Relaxed structures from a DFT study of Hf(NH2)(HF)F adsorbed on Hf/N-terminated HfN(100)

They can include metastable forms and reference structures, such as a clean host or a free molecule. Learned potentials proposed many of the starting structures, and made any amorphous part.

A slab (F2H3Hf41N41), relaxed in rev-vdW-DF2 with the first 40 atoms held:
87
Lattice="10.1277 0 0 0 10.1277 0 0 0 25" pbc="T T F"
N 0.01 0 6
Hf 5.074 0 6
N 3.048 1.013 6
Hf 8.112 1.013 6
Hf 1.023 2.026 6
N 6.087 2.026 6
Hf 4.061 3.038 6
N 9.125 3.038 6
N 2.035 4.051 6
Hf 7.099 4.051 6
Hf 0.01 5.064 6
N 5.074 5.064 6
Hf 3.048 6.077 6
N 8.112 6.077 6
N 1.023 7.089 6
Hf 6.087 7.089 6
N 4.061 8.102 6
Hf 9.125 8.102 6
Hf 2.035 9.115 6
N 7.099 9.115 6
Hf 0.01 0 8.265
N 5.074 0 8.265
Hf 3.048 1.013 8.265
N 8.112 1.013 8.265
N 1.023 2.026 8.265
Hf 6.087 2.026 8.265
N 4.061 3.038 8.265
Hf 9.125 3.038 8.265
Hf 2.035 4.051 8.265
N 7.099 4.051 8.265
N 0.01 5.064 8.265
Hf 5.074 5.064 8.265
N 3.048 6.077 8.265
Hf 8.112 6.077 8.265
Hf 1.023 7.089 8.265
N 6.087 7.089 8.265
Hf 4.061 8.102 8.265
N 9.125 8.102 8.265
N 2.035 9.115 8.265
Hf 7.099 9.115 8.265
Hf 5.081 0.01 10.52
Hf 8.106 1.033 10.524
Hf 1.012 2.03 10.524
Hf 4.09 3.048 10.527
N 5.072 5.063 10.545
Hf 10.114 5.06 10.522
Hf 3.069 6.068 10.526
Hf 6.092 7.062 10.529
Hf 9.118 8.091 10.519
Hf 2.036 9.114 10.518
N 3.05 1.019 10.559
N 6.091 2.026 10.565
N 9.125 3.04 10.554
N 2.037 4.051 10.551
Hf 7.095 4.053 10.63
N 8.109 6.075 10.564
N 1.026 7.082 10.559
N 4.066 8.104 10.557
N 7.099 9.114 10.563
N 0.005 10.125 10.553
Hf 3.033 1.006 12.706
Hf 2.038 4.052 12.69
Hf 1.038 7.095 12.705
Hf 4.059 8.113 12.701
Hf 7.101 9.115 12.708
Hf 0.014 10.115 12.698
N 8.126 0.986 12.806
N 1.042 2.015 12.838
Hf 6.057 1.972 12.805
N 4.033 3.025 12.809
Hf 9.187 3.005 12.78
N 7.106 4.048 12.826
N 0.04 5.072 12.802
Hf 5.031 5.087 12.828
N 3.028 6.087 12.832
Hf 8.141 6.13 12.805
N 6.077 7.12 12.814
N 2.037 9.113 12.843
N 9.134 8.112 12.857
N 5.068 10.117 12.855
Hf 7.12 4.04 14.893
F 9.045 3.08 15.061
N 5.211 4.993 15.153
H 4.454 4.443 15.577
H 5.19 5.928 15.577
H 8.672 3.25 16.647
F 7.907 3.633 17.108

A slab (F2H3Hf41N41), relaxed in rev-vdW-DF2 with the first 40 atoms held:
87
Lattice="10.1277 0 0 0 10.1277 0 0 0 25" pbc="T T F"
N 0.01 0 6
Hf 5.074 0 6
N 3.048 1.013 6
Hf 8.112 1.013 6
Hf 1.023 2.026 6
N 6.087 2.026 6
Hf 4.061 3.038 6
N 9.125 3.038 6
N 2.035 4.051 6
Hf 7.099 4.051 6
Hf 0.01 5.064 6
N 5.074 5.064 6
Hf 3.048 6.077 6
N 8.112 6.077 6
N 1.023 7.089 6
Hf 6.087 7.089 6
N 4.061 8.102 6
Hf 9.125 8.102 6
Hf 2.035 9.115 6
N 7.099 9.115 6
Hf 0.01 0 8.265
N 5.074 0 8.265
Hf 3.048 1.013 8.265
N 8.112 1.013 8.265
N 1.023 2.026 8.265
Hf 6.087 2.026 8.265
N 4.061 3.038 8.265
Hf 9.125 3.038 8.265
Hf 2.035 4.051 8.265
N 7.099 4.051 8.265
N 0.01 5.064 8.265
Hf 5.074 5.064 8.265
N 3.048 6.077 8.265
Hf 8.112 6.077 8.265
Hf 1.023 7.089 8.265
N 6.087 7.089 8.265
Hf 4.061 8.102 8.265
N 9.125 8.102 8.265
N 2.035 9.115 8.265
Hf 7.099 9.115 8.265
Hf 5.08 0.017 10.516
N 3.047 1.015 10.524
Hf 8.133 1.024 10.544
Hf 4.051 3.03 10.527
Hf 7.104 4.04 10.523
Hf 0.011 5.055 10.512
Hf 3.047 6.067 10.518
Hf 6.09 7.094 10.52
Hf 9.133 8.129 10.523
Hf 2.027 9.136 10.518
Hf 1.025 2.019 10.627
N 6.095 2.029 10.585
N 9.128 3.04 10.596
N 2.031 4.041 10.563
N 5.078 5.063 10.555
N 8.116 6.083 10.559
N 1.022 7.093 10.55
N 4.061 8.107 10.553
N 7.103 9.124 10.558
N 0.01 10.124 10.557
Hf 3.117 0.944 12.739
Hf 5.083 5.078 12.704
Hf 8.107 6.097 12.701
Hf 1.025 7.101 12.693
Hf 4.073 8.082 12.698
Hf 7.098 9.117 12.704
N 8.103 1.022 12.849
N 1.043 2.027 12.845
Hf 6.074 2.041 12.792
N 4.082 3.059 12.777
Hf 9.109 3.098 12.794
Hf 2.044 4.125 12.761
N 10.124 5.108 12.789
N 6.094 7.099 12.849
N 9.125 8.101 12.826
N 2.05 9.08 12.796
N 5.098 10.118 12.834
N 7.101 4.068 12.852
N 3.054 6.091 12.854
Hf 0.011 10.116 12.853
Hf 1.495 1.974 14.946
N 0.204 0.233 15.13
F 5.512 2.158 15.155
H 4.571 2.278 15.455
H 9.424 0.425 15.578
H 0.623 9.56 15.619
F 3.154 2.441 16.003
